Relaxed structures from a DFT study of the etch step (*N)3Si(NH2) + HF(g) + H2O(g) → (*N)3SiF + H2O(g) + NH3(g) (HF replacing NH2, with H2O as the proton's relay) on amorphous Si3N4 with 4.3 NH2 and 4.3 NH per nm²

They can include metastable forms, forms that only their symmetry keeps from distorting, and reference structures, such as a clean host or a free molecule. Many lattices were held, and may come from another functional. Learned potentials proposed many of the starting structures, and made any amorphous part.

A slab (1 F, 31 H, 46 N, 1 O and 31 Si atoms), relaxed in r2SCAN+rVV10 with the first 39 atoms held:
110
Lattice="10.7284 0 0 0.5929 10.8538 0 0 0 25" pbc="T T F"
H 2.188 4.547 6
H 5.754 2.33 6.18
H 10.494 4.261 6.169
H 3.997 7.335 6.398
H 6.981 8.052 6.418
H 3.483 2.948 6.589
H 6.258 10.457 6.727
H 5.228 4.859 6.786
Si 1.007 4.577 6.898
H 1.956 8.568 7.009
H 10.335 1.802 7.179
N 3.734 6.919 7.282
Si 5.192 1.868 7.478
N 3.711 2.662 7.536
N 8.811 6.255 7.483
H 2.967 10.382 7.474
N 5.474 0.144 7.553
H 8.732 0.884 7.606
H 11.187 8.916 7.608
N 0.959 6.191 7.706
Si 7.428 7.49 7.714
N 8.138 0.096 7.828
Si 4.791 5.75 7.882
Si 2.231 7.385 7.867
N 10.335 8.554 8.019
N 1.193 3.546 8.275
Si 10.277 6.88 8.401
N 3.258 10.443 8.433
Si 10.619 2.415 8.501
N 6.178 6.616 8.522
Si 6.697 0.455 8.707
N 6.376 2.136 8.839
Si 2.889 3.427 8.774
Si 9.291 9.658 8.783
Si 8.696 4.95 8.914
N 7.897 8.588 8.904
N 9.094 3.269 8.985
N 3.942 4.813 9.137
N 2.371 7.853 9.543
Si 2.26 0.792 9.617
N 0.539 1.136 9.557
Si 3.485 9.259 9.628
Si 7.494 3.032 9.84
N 9.809 5.957 9.788
N 7.277 4.747 9.898
N 3.07 2.258 9.999
N 4.98 8.624 9.991
Si 6.636 8.919 10.033
Si 6.414 6.199 10.218
N 7.098 10.53 10.342
N 9.64 10.536 10.305
Si 3.905 5.096 10.818
N 3.423 10.553 10.81
Si 10.522 0.27 10.887
Si 1.968 7.073 11.093
N 6.997 7.602 11.128
N 2.267 5.357 11.235
N 5.003 6.274 11.244
Si 10.076 5.719 11.446
N 7.791 2.473 11.462
Si 8.426 10.339 11.502
Si 3.643 2.445 11.623
N 4.638 3.781 11.574
Si 4.727 7.94 11.613
N 0.964 9.677 11.583
N 0.395 7.047 11.775
N 10.59 4.114 11.866
N 3.042 8.002 12.133
N 4.734 1.261 12.231
N 10.479 1.345 12.268
Si 9.461 2.785 12.271
N 8.975 8.857 12.332
Si 4.371 10.703 12.269
Si 10.643 8.575 12.405
Si 6.439 1.775 12.537
H 4.993 4.064 12.481
Si 1.603 4.334 12.536
N 8.779 6.043 12.538
N 2.221 2.691 12.605
Si 7.93 7.516 12.551
N 5.214 9.263 12.639
Si 2.14 9.377 12.813
N 7.364 0.378 12.884
H 8.444 5.27 13.106
Si 1.264 1.398 13.209
H 5.957 9.199 13.33
N 2.927 10.838 13.312
F 2.975 4.853 13.576
H 7.881 10.686 13.732
N 6.172 2.796 13.889
N 8.967 3.148 13.906
N 0.859 8.83 13.861
N 7.084 7.713 14.034
H 6.745 3.591 14.128
H 10.509 5.203 14.104
N 0.747 4.889 14.209
H 8.295 2.487 14.286
H 5.243 2.845 14.279
H 3.883 6.134 14.309
H 6.245 7.186 14.283
H 4.086 7.639 14.299
H 9.77 3.084 14.525
H 0.975 8.163 14.611
H 1.316 5.585 14.683
N 0.79 1.855 14.835
H 0.755 4.024 14.771
O 4.344 6.847 14.788
H 7.676 7.811 14.85
H 10.786 1.25 15.199
H 1.583 1.756 15.464

A slab (1 F, 31 H, 46 N, 1 O and 31 Si atoms), relaxed in r2SCAN+rVV10 with the first 39 atoms held:
110
Lattice="10.7284 0 0 0.5929 10.8538 0 0 0 25" pbc="T T F"
H 2.188 4.547 6
H 5.754 2.33 6.18
H 10.494 4.261 6.169
H 3.997 7.335 6.398
H 6.981 8.052 6.418
H 3.483 2.948 6.589
H 6.258 10.457 6.727
H 5.228 4.859 6.786
Si 1.007 4.577 6.898
H 1.956 8.568 7.009
H 10.335 1.802 7.179
N 3.734 6.919 7.282
Si 5.192 1.868 7.478
N 3.711 2.662 7.536
N 8.811 6.255 7.483
H 2.967 10.382 7.474
N 5.474 0.144 7.553
H 8.732 0.884 7.606
H 11.187 8.916 7.608
N 0.959 6.191 7.706
Si 7.428 7.49 7.714
N 8.138 0.096 7.828
Si 4.791 5.75 7.882
Si 2.231 7.385 7.867
N 10.335 8.554 8.019
N 1.193 3.546 8.275
Si 10.277 6.88 8.401
N 3.258 10.443 8.433
Si 10.619 2.415 8.501
N 6.178 6.616 8.522
Si 6.697 0.455 8.707
N 6.376 2.136 8.839
Si 2.889 3.427 8.774
Si 9.291 9.658 8.783
Si 8.696 4.95 8.914
N 7.897 8.588 8.904
N 9.094 3.269 8.985
N 3.942 4.813 9.137
N 2.371 7.853 9.543
Si 2.261 0.792 9.62
N 0.54 1.141 9.563
Si 3.486 9.261 9.626
Si 7.494 3.031 9.841
N 9.8 5.962 9.785
N 7.276 4.744 9.894
N 3.072 2.263 10.003
N 4.982 8.633 9.98
Si 6.638 8.927 10.033
Si 6.424 6.204 10.215
N 7.103 10.536 10.342
N 9.644 10.524 10.313
Si 3.928 5.09 10.821
N 3.425 10.554 10.809
Si 10.52 0.274 10.898
Si 1.969 7.072 11.1
N 6.998 7.61 11.117
N 5.006 6.285 11.228
N 2.308 5.344 11.291
N 7.782 2.462 11.463
Si 10.025 5.762 11.45
Si 8.426 10.329 11.512
Si 3.662 2.451 11.623
N 4.648 3.79 11.596
Si 4.742 7.95 11.598
N 0.96 9.691 11.616
N 0.386 7.056 11.739
N 10.513 4.121 11.824
N 3.05 7.991 12.142
N 4.736 1.268 12.245
N 10.482 1.367 12.266
Si 9.416 2.772 12.286
Si 1.435 4.239 12.328
Si 4.373 10.705 12.27
Si 10.641 8.567 12.418
N 8.964 8.85 12.36
H 5.082 4.042 12.48
N 8.726 6.041 12.517
Si 6.447 1.768 12.553
N 2.229 2.72 12.589
Si 7.89 7.516 12.572
N 5.252 9.281 12.597
Si 2.143 9.374 12.833
N 7.38 0.379 12.896
Si 1.265 1.413 13.234
H 8.553 5.318 13.211
N 2.932 10.845 13.309
H 5.82 9.138 13.432
H 3.531 6.857 13.729
H 7.864 10.665 13.727
F 1.407 4.936 13.796
N 6.198 2.835 13.861
N 8.999 3.229 13.907
N 0.886 8.759 13.873
N 6.996 7.647 14.034
H 6.855 3.54 14.155
H 6.179 7.055 14.169
H 8.49 2.514 14.418
H 5.337 2.817 14.383
H 9.86 3.389 14.428
O 3.944 6.332 14.442
H 1.074 7.976 14.488
H 3.301 5.628 14.587
N 0.762 1.864 14.818
H 7.616 7.544 14.844
H 0.071 1.241 15.223
H 9.929 6.496 15.229
H 1.524 1.964 15.478
H 10.015 8.051 15.711
N 9.482 7.193 15.819
H 9.598 6.884 16.778

A slab (1 F, 31 H, 46 N, 1 O and 31 Si atoms), relaxed in r2SCAN+rVV10 with the first 39 atoms held:
110
Lattice="10.7284 0 0 0.5929 10.8538 0 0 0 25" pbc="T T F"
H 2.188 4.547 6
H 5.754 2.33 6.18
H 10.494 4.261 6.169
H 3.997 7.335 6.398
H 6.981 8.052 6.418
H 3.483 2.948 6.589
H 6.258 10.457 6.727
H 5.228 4.859 6.786
Si 1.007 4.577 6.898
H 1.956 8.568 7.009
H 10.335 1.802 7.179
N 3.734 6.919 7.282
Si 5.192 1.868 7.478
N 3.711 2.662 7.536
N 8.811 6.255 7.483
H 2.967 10.382 7.474
N 5.474 0.144 7.553
H 8.732 0.884 7.606
H 11.187 8.916 7.608
N 0.959 6.191 7.706
Si 7.428 7.49 7.714
N 8.138 0.096 7.828
Si 4.791 5.75 7.882
Si 2.231 7.385 7.867
N 10.335 8.554 8.019
N 1.193 3.546 8.275
Si 10.277 6.88 8.401
N 3.258 10.443 8.433
Si 10.619 2.415 8.501
N 6.178 6.616 8.522
Si 6.697 0.455 8.707
N 6.376 2.136 8.839
Si 2.889 3.427 8.774
Si 9.291 9.658 8.783
Si 8.696 4.95 8.914
N 7.897 8.588 8.904
N 9.094 3.269 8.985
N 3.942 4.813 9.137
N 2.371 7.853 9.543
Si 2.267 0.795 9.621
N 0.547 1.144 9.562
Si 3.486 9.261 9.625
Si 7.492 3.031 9.841
N 9.796 5.972 9.784
N 7.276 4.745 9.894
N 3.081 2.267 10.006
N 4.984 8.633 9.979
Si 6.639 8.926 10.033
Si 6.421 6.202 10.218
N 7.105 10.535 10.337
N 9.648 10.535 10.302
Si 3.923 5.085 10.824
N 3.426 10.551 10.809
Si 10.525 0.275 10.891
Si 1.972 7.066 11.101
N 6.99 7.611 11.13
N 4.998 6.284 11.224
N 2.306 5.342 11.304
Si 10.024 5.749 11.441
N 7.775 2.464 11.461
Si 8.432 10.332 11.497
Si 3.662 2.451 11.632
N 4.646 3.798 11.63
Si 4.75 7.949 11.598
N 0.971 9.682 11.59
N 10.51 4.106 11.779
N 0.392 7.04 11.762
N 3.052 7.993 12.144
N 4.739 1.26 12.229
N 10.477 1.363 12.265
Si 9.411 2.775 12.273
N 8.982 8.855 12.325
Si 4.379 10.703 12.266
Si 1.424 4.237 12.359
Si 10.651 8.572 12.407
H 5.019 4.1 12.528
N 8.725 6.034 12.511
Si 6.449 1.759 12.555
N 2.225 2.708 12.59
Si 7.926 7.527 12.562
N 5.245 9.276 12.604
Si 2.143 9.387 12.824
N 7.375 0.363 12.877
Si 1.26 1.402 13.228
H 8.543 5.303 13.197
N 2.937 10.847 13.309
H 5.842 9.124 13.416
H 3.331 7.08 13.741
H 7.936 10.7 13.743
N 6.226 2.728 13.943
N 8.99 3.262 13.875
N 0.871 8.811 13.858
N 1.37 4.899 13.994
H 6.652 3.636 14.062
H 0.609 5.558 14.136
N 7.101 7.729 14.057
H 5.294 2.748 14.331
H 8.337 2.683 14.393
H 9.813 3.409 14.45
H 2.663 5.842 14.41
H 6.543 6.937 14.381
F 5.485 5.411 14.453
H 4.559 5.899 14.518
O 3.398 6.529 14.559
H 1.001 8.14 14.603
H 1.255 4.139 14.665
N 0.768 1.82 14.835
H 7.695 8.055 14.809
H 10.643 1.357 15.128
H 1.482 1.615 15.526

A slab (1 F, 31 H, 46 N, 1 O and 31 Si atoms), relaxed in r2SCAN+rVV10 with the first 39 atoms held:
110
Lattice="10.7284 0 0 0.5929 10.8538 0 0 0 25" pbc="T T F"
H 2.188 4.547 6
H 5.754 2.33 6.18
H 10.494 4.261 6.169
H 3.997 7.335 6.398
H 6.981 8.052 6.418
H 3.483 2.948 6.589
H 6.258 10.457 6.727
H 5.228 4.859 6.786
Si 1.007 4.577 6.898
H 1.956 8.568 7.009
H 10.335 1.802 7.179
N 3.734 6.919 7.282
Si 5.192 1.868 7.478
N 3.711 2.662 7.536
N 8.811 6.255 7.483
H 2.967 10.382 7.474
N 5.474 0.144 7.553
H 8.732 0.884 7.606
H 11.187 8.916 7.608
N 0.959 6.191 7.706
Si 7.428 7.49 7.714
N 8.138 0.096 7.828
Si 4.791 5.75 7.882
Si 2.231 7.385 7.867
N 10.335 8.554 8.019
N 1.193 3.546 8.275
Si 10.277 6.88 8.401
N 3.258 10.443 8.433
Si 10.619 2.415 8.501
N 6.178 6.616 8.522
Si 6.697 0.455 8.707
N 6.376 2.136 8.839
Si 2.889 3.427 8.774
Si 9.291 9.658 8.783
Si 8.696 4.95 8.914
N 7.897 8.588 8.904
N 9.094 3.269 8.985
N 3.942 4.813 9.137
N 2.371 7.853 9.543
Si 2.265 0.795 9.619
N 0.545 1.145 9.565
Si 3.488 9.261 9.629
Si 7.492 3.033 9.841
N 9.801 5.962 9.787
N 7.274 4.745 9.892
N 3.085 2.263 9.999
N 4.98 8.626 9.998
Si 6.636 8.918 10.04
Si 6.424 6.205 10.219
N 7.102 10.532 10.338
N 9.645 10.534 10.307
Si 3.928 5.094 10.82
N 3.424 10.556 10.809
Si 10.523 0.275 10.896
Si 1.966 7.075 11.096
N 7.026 7.597 11.113
N 5.006 6.288 11.233
N 2.307 5.348 11.285
N 7.772 2.472 11.467
Si 10.023 5.752 11.451
Si 8.425 10.335 11.501
Si 3.664 2.45 11.621
N 4.645 3.798 11.618
Si 4.706 7.943 11.622
N 0.967 9.685 11.598
N 10.513 4.11 11.822
N 11.112 7.053 11.751
N 3.03 7.993 12.144
N 4.735 1.261 12.232
N 10.477 1.36 12.273
Si 9.407 2.769 12.292
Si 1.44 4.248 12.341
N 8.972 8.863 12.343
Si 4.373 10.702 12.266
Si 10.64 8.579 12.405
H 5.032 4.091 12.511
N 8.723 6.031 12.523
Si 6.442 1.764 12.554
N 2.223 2.712 12.568
Si 7.921 7.524 12.558
N 5.243 9.275 12.601
Si 2.141 9.375 12.831
N 7.371 0.372 12.881
Si 1.268 1.414 13.219
H 8.593 5.327 13.246
N 2.929 10.843 13.311
H 5.825 9.126 13.424
H 7.912 10.692 13.737
H 1.512 6.037 13.839
N 6.206 2.747 13.934
N 8.994 3.22 13.911
N 1.49 5.024 13.943
N 0.854 8.818 13.865
H 6.646 3.647 14.058
N 7.088 7.734 14.054
H 5.276 2.754 14.333
H 8.286 2.653 14.369
H 6.454 6.998 14.357
H 9.835 3.161 14.485
H 0.666 4.799 14.497
F 5.336 5.486 14.47
H 0.947 8.163 14.629
N 0.806 1.916 14.813
H 2.692 4.509 14.816
H 7.697 7.992 14.82
H 4.587 4.962 14.883
H 0.179 1.266 15.276
H 1.617 2.052 15.408
O 3.511 4.173 15.376
H 3.338 4.416 16.29

A slab (1 F, 31 H, 46 N, 1 O and 31 Si atoms), relaxed in r2SCAN+rVV10 with the first 39 atoms held:
110
Lattice="10.7284 0 0 0.5929 10.8538 0 0 0 25" pbc="T T F"
H 2.188 4.547 6
H 5.754 2.33 6.18
H 10.494 4.261 6.169
H 3.997 7.335 6.398
H 6.981 8.052 6.418
H 3.483 2.948 6.589
H 6.258 10.457 6.727
H 5.228 4.859 6.786
Si 1.007 4.577 6.898
H 1.956 8.568 7.009
H 10.335 1.802 7.179
N 3.734 6.919 7.282
Si 5.192 1.868 7.478
N 3.711 2.662 7.536
N 8.811 6.255 7.483
H 2.967 10.382 7.474
N 5.474 0.144 7.553
H 8.732 0.884 7.606
H 11.187 8.916 7.608
N 0.959 6.191 7.706
Si 7.428 7.49 7.714
N 8.138 0.096 7.828
Si 4.791 5.75 7.882
Si 2.231 7.385 7.867
N 10.335 8.554 8.019
N 1.193 3.546 8.275
Si 10.277 6.88 8.401
N 3.258 10.443 8.433
Si 10.619 2.415 8.501
N 6.178 6.616 8.522
Si 6.697 0.455 8.707
N 6.376 2.136 8.839
Si 2.889 3.427 8.774
Si 9.291 9.658 8.783
Si 8.696 4.95 8.914
N 7.897 8.588 8.904
N 9.094 3.269 8.985
N 3.942 4.813 9.137
N 2.371 7.853 9.543
Si 2.268 0.796 9.619
N 0.548 1.147 9.564
Si 3.487 9.26 9.629
Si 7.491 3.033 9.84
N 9.798 5.968 9.787
N 7.276 4.746 9.895
N 3.082 2.267 10.004
N 4.981 8.629 9.995
Si 6.636 8.921 10.038
Si 6.423 6.206 10.219
N 7.105 10.533 10.336
N 9.65 10.541 10.3
Si 3.928 5.09 10.821
N 3.425 10.556 10.809
Si 10.527 0.277 10.892
Si 1.973 7.071 11.102
N 7.014 7.602 11.121
N 5.003 6.287 11.227
N 2.306 5.344 11.287
Si 10.023 5.751 11.448
N 7.771 2.466 11.463
Si 8.432 10.336 11.492
Si 3.667 2.451 11.626
N 4.648 3.798 11.625
Si 4.716 7.943 11.62
N 0.972 9.687 11.593
N 10.514 4.109 11.805
N 0.391 7.044 11.763
N 3.038 7.995 12.142
N 4.738 1.257 12.227
N 10.478 1.364 12.268
Si 9.408 2.773 12.282
Si 1.441 4.244 12.342
N 8.985 8.862 12.318
Si 4.375 10.701 12.265
Si 10.648 8.579 12.399
H 5.035 4.102 12.515
N 8.727 6.038 12.524
Si 6.446 1.754 12.552
N 2.23 2.712 12.586
Si 7.931 7.533 12.555
N 5.241 9.274 12.607
Si 2.147 9.375 12.827
N 7.376 0.363 12.876
Si 1.264 1.409 13.221
H 8.562 5.317 13.224
N 2.931 10.845 13.312
H 5.852 9.133 13.41
H 7.922 10.686 13.733
N 8.972 3.241 13.887
H 0.929 5.863 13.936
N 0.857 8.821 13.862
N 6.212 2.71 13.952
N 1.432 4.977 13.96
H 6.616 3.627 14.073
N 7.124 7.78 14.059
H 5.273 2.705 14.326
F 5.6 5.443 14.343
H 8.286 2.664 14.365
H 6.542 7.01 14.386
H 9.797 3.285 14.478
H 0.938 4.354 14.601
H 0.962 8.146 14.607
N 0.773 1.886 14.817
H 2.726 5.193 14.82
H 4.707 5.38 14.836
H 7.753 8.07 14.799
H 10.753 1.311 15.191
H 1.541 1.863 15.48
O 3.517 5.278 15.497
H 3.369 6.092 15.987

A slab (1 F, 31 H, 46 N, 1 O and 31 Si atoms), relaxed in r2SCAN+rVV10 with the first 39 atoms held:
110
Lattice="10.7284 0 0 0.5929 10.8538 0 0 0 25" pbc="T T F"
H 2.188 4.547 6
H 5.754 2.33 6.18
H 10.494 4.261 6.169
H 3.997 7.335 6.398
H 6.981 8.052 6.418
H 3.483 2.948 6.589
H 6.258 10.457 6.727
H 5.228 4.859 6.786
Si 1.007 4.577 6.898
H 1.956 8.568 7.009
H 10.335 1.802 7.179
N 3.734 6.919 7.282
Si 5.192 1.868 7.478
N 3.711 2.662 7.536
N 8.811 6.255 7.483
H 2.967 10.382 7.474
N 5.474 0.144 7.553
H 8.732 0.884 7.606
H 11.187 8.916 7.608
N 0.959 6.191 7.706
Si 7.428 7.49 7.714
N 8.138 0.096 7.828
Si 4.791 5.75 7.882
Si 2.231 7.385 7.867
N 10.335 8.554 8.019
N 1.193 3.546 8.275
Si 10.277 6.88 8.401
N 3.258 10.443 8.433
Si 10.619 2.415 8.501
N 6.178 6.616 8.522
Si 6.697 0.455 8.707
N 6.376 2.136 8.839
Si 2.889 3.427 8.774
Si 9.291 9.658 8.783
Si 8.696 4.95 8.914
N 7.897 8.588 8.904
N 9.094 3.269 8.985
N 3.942 4.813 9.137
N 2.371 7.853 9.543
Si 2.264 0.793 9.617
N 0.545 1.146 9.566
Si 3.486 9.262 9.628
Si 7.492 3.03 9.843
N 9.799 5.966 9.791
N 7.277 4.746 9.897
N 3.091 2.256 9.987
N 4.98 8.629 9.984
Si 6.636 8.927 10.035
Si 6.42 6.204 10.22
N 7.101 10.537 10.337
N 9.644 10.537 10.306
Si 3.925 5.09 10.818
N 3.424 10.555 10.809
Si 10.524 0.269 10.894
Si 1.969 7.076 11.1
N 6.989 7.612 11.13
N 5.001 6.283 11.234
N 2.301 5.346 11.279
N 7.777 2.46 11.462
Si 10.019 5.76 11.457
Si 8.424 10.346 11.504
Si 3.664 2.444 11.609
N 4.64 3.792 11.603
Si 4.74 7.949 11.608
N 0.971 9.674 11.588
N 10.501 4.117 11.835
N 0.391 7.046 11.768
N 4.733 1.266 12.237
N 3.046 7.988 12.152
N 10.471 1.352 12.271
Si 9.401 2.758 12.288
Si 1.437 4.225 12.308
N 8.972 8.861 12.327
Si 4.369 10.709 12.27
Si 10.638 8.578 12.409
N 2.208 2.693 12.527
H 5.021 4.051 12.508
N 8.723 6.053 12.529
Si 6.434 1.775 12.568
Si 7.903 7.538 12.572
N 5.243 9.287 12.598
Si 2.14 9.38 12.831
N 7.369 0.38 12.892
Si 1.264 1.41 13.215
H 8.553 5.334 13.228
N 2.925 10.846 13.31
H 5.846 9.173 13.41
H 7.869 10.672 13.728
N 6.191 2.813 13.895
N 8.981 3.194 13.911
N 1.571 4.933 13.95
H 3.772 7.13 13.914
N 0.855 8.826 13.861
H 1.407 5.937 13.96
N 7.063 7.745 14.049
H 6.811 3.579 14.11
H 5.27 2.945 14.295
H 6.178 7.283 14.278
H 8.381 2.53 14.391
H 2.772 4.593 14.426
H 9.833 3.25 14.465
H 0.928 4.495 14.607
O 4.353 6.897 14.657
H 0.939 8.22 14.664
N 0.82 1.943 14.804
F 3.76 4.29 14.812
H 4.224 5.936 14.789
H 7.641 7.82 14.875
H 0.157 1.334 15.273
H 1.634 2.036 15.406
